Relaxed structures: R-3m RbYS2(10-14) on I-42d SiO2(100)

3 cells of RbYS2(10-14) on 3 of SiO2(100), with [20-2-1] along [011]; the film is strained by +2.1% and −3.5% in the plane and +0.6% along its normal. The learned potential PET-MAD placed the film on the substrate, for up to three pairs of terminations. DFT then relaxed up to 6 Å on each side of the interface, with the rest of the substrate held and the rest of the film rigid, and the same atoms of each slab alone.

The interface (96 O, 21 Rb, 42 S, 48 Si and 21 Y atoms), relaxed in r2SCAN+rVV10:
228
Lattice="4.8856 7.2981 0 -9.7713 7.2981 0 0 0 53.76" pbc="T T F"
O -0.798 0.757 7.092
O -5.683 8.055 7.092
O -0.798 8.055 7.092
O 1.068 2.741 7.766
O -3.818 10.039 7.766
O 1.068 10.039 7.766
Si -0.168 1.635 8.15
Si -5.054 8.933 8.15
Si -0.168 8.933 8.15
Si -2.716 3.279 8.73
Si 2.17 3.279 8.73
Si -2.716 10.577 8.73
O -1.26 2.753 8.879
O -6.145 10.051 8.879
O -1.26 10.051 8.879
O 0.542 1.015 9.528
O -3.023 4.591 9.549
O 1.863 4.591 9.549
O -4.343 8.313 9.528
O 0.542 8.313 9.528
O -3.023 11.889 9.549
O -6.028 6.358 10.207
O -1.142 6.358 10.207
O 3.744 6.358 10.207
Si -9.73 7.345 10.714
Si -4.845 7.345 10.714
Si 0.041 7.345 10.714
Si -7.282 5.525 10.759
Si -2.396 5.525 10.759
Si 2.49 5.525 10.759
O -8.48 6.47 11.249
O -3.594 6.47 11.249
O 1.292 6.47 11.249
O -1.917 4.554 11.947
O 2.968 4.554 11.947
O -1.917 11.852 11.947
O -0.528 0.913 11.955
O -5.414 8.211 11.955
O -0.528 8.211 11.955
O -3.664 2.737 12.653
O 1.221 2.737 12.653
O -3.664 10.035 12.653
Si 0 1.825 13.18
Si -2.443 3.649 13.18
Si 2.443 3.649 13.18
Si -4.886 9.123 13.18
Si 0 9.123 13.18
Si -2.443 10.947 13.18
O -1.221 2.737 13.708
O -6.107 10.035 13.708
O -1.221 10.035 13.708
O 0.527 0.912 14.402
O -2.97 4.561 14.402
O 1.916 4.561 14.402
O -4.358 8.21 14.402
O 0.527 8.21 14.402
O -2.97 11.859 14.402
O -6.107 6.386 15.096
O -1.221 6.386 15.096
O 3.664 6.386 15.096
Si 0 0 15.623
Si -7.328 5.474 15.623
Si -2.443 5.474 15.623
Si 2.443 5.474 15.623
Si -4.886 7.298 15.623
Si 0 7.298 15.623
O -8.55 6.386 16.15
O -3.664 6.386 16.15
O 1.221 6.386 16.15
O -0.527 0.912 16.845
O -1.916 4.561 16.845
O 2.97 4.561 16.845
O -5.413 8.21 16.845
O -0.527 8.21 16.845
O -1.916 11.859 16.845
O -3.664 2.737 17.539
O 1.221 2.737 17.539
O -3.664 10.035 17.539
Si 0 1.825 18.066
Si -2.443 3.649 18.066
Si 2.443 3.649 18.066
Si -4.886 9.123 18.066
Si 0 9.123 18.066
Si -2.443 10.947 18.066
O -1.221 2.737 18.593
O -6.107 10.035 18.593
O -1.221 10.035 18.593
O 0.527 0.912 19.287
O -2.97 4.561 19.287
O 1.916 4.561 19.287
O -4.358 8.21 19.287
O 0.527 8.21 19.287
O -2.97 11.859 19.287
O -6.107 6.386 19.982
O -1.221 6.386 19.982
O 3.664 6.386 19.982
Si 0 0 20.509
Si -7.328 5.474 20.509
Si -2.443 5.474 20.509
Si 2.443 5.474 20.509
Si -4.886 7.298 20.509
Si 0 7.298 20.509
O -8.547 6.389 21.044
O -3.664 6.386 21.044
O 1.232 6.406 21.016
O -0.546 0.909 21.725
O -1.956 4.527 21.715
O -5.402 8.285 21.659
O -1.9 11.803 21.656
O 2.823 4.53 21.786
O -0.5 8.15 21.805
O 0.883 10.252 22.409
O -3.976 10.403 22.511
O 0.968 2.858 22.608
Si -2.659 3.692 22.893
Si -4.979 9.204 22.908
Si -2.591 11.116 22.941
Si -0.22 1.851 22.99
Si -0.235 9.226 22.98
Si 2.316 3.654 23.071
O -1.581 2.621 23.425
O -1.591 9.954 23.415
O -6.335 9.841 23.482
O -4.241 8.201 23.964
O -2.756 12.272 24.027
O -3.059 4.661 24.127
O 0.113 0.979 24.304
O -5.712 12.999 24.347
O 1.953 4.442 24.417
O 0.295 8.653 24.418
O -1.212 6.57 24.478
Si -4.955 14.211 25.148
Si -2.219 5.52 25.207
O -5.905 6.595 25.206
O 1.413 6.628 25.334
Si -0.018 7.31 25.291
Si 2.699 5.6 25.389
Si -4.602 7.5 25.364
Si -7.187 5.592 25.465
O -8.39 6.674 25.806
O -3.398 6.473 25.929
O -1.358 4.601 26.175
Rb -2.433 2.015 26.31
O 3.677 6.886 26.311
O -2.195 11.835 26.599
S -4.535 9.076 26.794
S 2.461 4.493 27.339
S -0.567 7.495 27.392
Y -0.26 4.587 28.016
Y -6.961 9.213 28.169
Rb -4.277 12.906 28.195
Y -3.513 6.949 28.285
Rb -0.971 10.61 28.351
S 0.202 1.925 28.533
S -2.931 4.43 28.693
S -6.132 6.711 28.695
Rb 2.936 6.105 30.625
S -0.009 4.949 30.84
S -6.55 9.801 30.751
S -3.247 7.456 30.916
Rb -0.183 8.307 31.116
Y 0.488 2.225 31.25
Y -2.694 4.637 31.32
Y -6.004 7.049 31.309
Rb -3.573 10.802 31.369
S -8.703 6.803 31.536
S -2.159 1.973 31.568
S -5.422 4.36 31.569
S 0.588 2.304 34.037
S -2.669 4.736 34.037
S -5.926 7.169 34.037
Y -2.101 2.008 34.276
Y -5.358 4.44 34.276
Rb 0.34 5.659 34.277
Y -8.616 6.873 34.276
Rb -2.917 8.092 34.277
Rb -6.174 10.524 34.277
S 3.349 6.579 34.516
S 0.092 9.012 34.516
S -3.165 11.445 34.516
S -2.043 2.023 37.042
S -5.3 4.455 37.042
S -8.557 6.888 37.042
Rb 0.966 2.945 37.282
Rb -2.291 5.378 37.282
Y 3.411 6.592 37.281
Rb -5.548 7.811 37.282
Y 0.153 9.025 37.281
Y -3.104 11.457 37.281
S 0.718 6.298 37.52
S -2.539 8.731 37.52
S -5.796 11.164 37.52
S 3.469 6.607 40.046
S 0.212 9.04 40.046
S -3.045 11.473 40.046
Rb -1.665 2.665 40.286
Rb -4.922 5.097 40.286
Y 0.78 6.311 40.285
Rb -8.179 7.53 40.286
Y -2.477 8.744 40.285
Y -5.734 11.177 40.285
S 1.345 3.585 40.525
S -1.912 6.018 40.525
S -5.169 8.45 40.525
S 0.815 6.351 43.072
S -2.442 8.784 43.072
S -5.699 11.217 43.072
Y 1.393 3.657 43.298
Y -1.864 6.09 43.298
Rb 3.803 7.234 43.318
Y -5.121 8.522 43.298
Rb 0.546 9.667 43.318
Rb -2.711 12.1 43.318
S -1.329 3.333 43.42
S -4.586 5.766 43.42
S -7.843 8.199 43.42
Y -1.363 3.259 46.057
S 1.357 3.59 46.057
Y -4.62 5.692 46.057
S -1.9 6.023 46.057
Y -7.877 8.125 46.057
S -5.158 8.456 46.057
S -0.729 0.665 46.512
S -3.986 3.098 46.512
S -7.243 5.53 46.512
Rb 1.115 6.96 46.575
Rb -2.142 9.392 46.575
Rb -5.399 11.825 46.575

The strained slab of R-3m RbYS2(10-14) alone (21 Rb, 42 S and 21 Y atoms), relaxed in r2SCAN+rVV10:
84
Lattice="4.8856 7.2981 0 -9.7713 7.2981 0 0 0 32" pbc="T T F"
Rb 2.33 8.556 6.728
Rb -0.927 10.991 6.691
Rb -4.185 13.421 6.734
S 2.545 5.119 6.789
S -0.711 7.551 6.785
S -3.965 9.985 6.788
S 0.462 2.194 7.242
S -2.799 4.626 7.244
Y -0.078 4.956 7.239
S -6.053 7.058 7.243
Y -3.333 7.39 7.242
Y -6.59 9.822 7.241
S -0.111 4.884 9.877
S -3.366 7.316 9.879
S -6.622 9.749 9.877
Y 0.428 2.131 9.999
Y -2.832 4.559 10
Rb 2.901 5.848 9.991
Y -6.087 6.991 9.999
Rb -0.351 8.276 9.985
Rb -3.614 10.718 9.989
S -2.25 1.863 10.227
S -5.508 4.297 10.228
S -8.765 6.734 10.226
S 0.481 2.201 12.771
S -2.776 4.634 12.771
S -6.033 7.067 12.771
Y -2.209 1.905 13.01
Y -5.466 4.338 13.01
Rb 0.233 5.557 13.011
Y -8.723 6.771 13.01
Rb -3.024 7.989 13.011
Rb -6.281 10.422 13.011
S 3.242 6.477 13.25
S -0.015 8.91 13.25
S -3.272 11.342 13.25
S -2.15 1.921 15.775
S -5.407 4.353 15.775
S -8.664 6.786 15.775
Rb 0.859 2.843 16.015
Rb -2.398 5.276 16.015
Y 3.303 6.49 16.015
Rb -5.655 7.709 16.015
Y 0.046 8.923 16.015
Y -3.211 11.355 16.015
S 0.611 6.196 16.254
S -2.646 8.629 16.254
S -5.903 11.062 16.254
S 3.362 6.505 18.78
S 0.105 8.938 18.78
S -3.152 11.371 18.78
Rb -1.772 2.562 19.02
Rb -5.029 4.995 19.02
Y 0.673 6.209 19.019
Rb -8.286 7.428 19.02
Y -2.585 8.642 19.019
Y -5.842 11.075 19.019
S 1.238 3.483 19.259
S -2.02 5.915 19.259
S -5.277 8.348 19.259
S 0.708 6.249 21.806
S -2.549 8.682 21.806
S -5.806 11.114 21.806
Y 1.286 3.555 22.032
Y -1.972 5.988 22.032
Y -5.229 8.42 22.032
Rb 3.696 7.132 22.052
Rb 0.439 9.565 22.052
Rb -2.818 11.998 22.052
S -1.436 3.231 22.154
S -4.694 5.664 22.154
S -7.951 8.097 22.154
Y -1.47 3.157 24.791
S 1.249 3.488 24.791
Y -4.728 5.59 24.791
S -2.008 5.921 24.791
Y -7.985 8.023 24.791
S -5.265 8.354 24.791
S 4.049 7.861 25.246
S 0.792 10.294 25.246
S -2.465 12.726 25.246
Rb 1.008 6.857 25.309
Rb -2.25 9.29 25.309
Rb -5.507 11.723 25.309
